Relaxed crystal structures

LuRhAl (Pnma), relaxed in r2SCAN:
{"group": "Pnma", "cell": {"a": 6.69, "b": 4.146, "c": 7.85}, "sites": [["Lu", "4c", 0.0351, 0.25, 0.6782], ["Rh", "4c", 0.2629, 0.25, 0.3759], ["Al", "4c", 0.1369, 0.25, 0.0586]]}

LuNiAl (Pnma), relaxed in r2SCAN:
{"group": "Pnma", "cell": {"a": 6.513, "b": 4.177, "c": 7.49}, "sites": [["Lu", "4c", 0.033, 0.25, 0.6762], ["Ni", "4c", 0.2696, 0.25, 0.3757], ["Al", "4c", 0.1398, 0.25, 0.059]]}

HfPtAl (Pnma), relaxed in r2SCAN:
{"group": "Pnma", "cell": {"a": 6.669, "b": 4.162, "c": 7.514}, "sites": [["Hf", "4c", 0.0141, 0.25, 0.6852], ["Pt", "4c", 0.2614, 0.25, 0.3969], ["Al", "4c", 0.1492, 0.25, 0.0712]]}

HfRhAl (Pnma), relaxed in r2SCAN:
{"group": "Pnma", "cell": {"a": 6.317, "b": 4.285, "c": 7.466}, "sites": [["Hf", "4c", 0.0255, 0.25, 0.6807], ["Rh", "4c", 0.2472, 0.25, 0.3887], ["Al", "4c", 0.1432, 0.25, 0.0621]]}

HfCoAl (Pnma), relaxed in r2SCAN:
{"group": "Pnma", "cell": {"a": 6.144, "b": 4.059, "c": 7.326}, "sites": [["Hf", "4c", 0.0281, 0.25, 0.6759], ["Co", "4c", 0.2488, 0.25, 0.3806], ["Al", "4c", 0.1417, 0.25, 0.0591]]}

HfOsAl (Pnma), relaxed in r2SCAN:
{"group": "Pnma", "cell": {"a": 6.22, "b": 4.152, "c": 7.879}, "sites": [["Hf", "4c", 0.0428, 0.25, 0.6675], ["Os", "4c", 0.2473, 0.25, 0.3561], ["Al", "4c", 0.1383, 0.25, 0.0435]]}

HfRuAl (Pnma), relaxed in r2SCAN:
{"group": "Pnma", "cell": {"a": 6.21, "b": 4.201, "c": 7.696}, "sites": [["Hf", "4c", 0.0357, 0.25, 0.6745], ["Ru", "4c", 0.2468, 0.25, 0.3674], ["Al", "4c", 0.1427, 0.25, 0.0505]]}

PtAlSi (Pnma), relaxed in r2SCAN:
{"group": "Pnma", "cell": {"a": 7.126, "b": 4.275, "c": 6.145}, "sites": [["Al", "4c", -0.052, 0.25, 0.6705], ["Pt", "4c", 0.1194, 0.25, 0.0535], ["Si", "4c", 0.247, 0.25, 0.425]]}
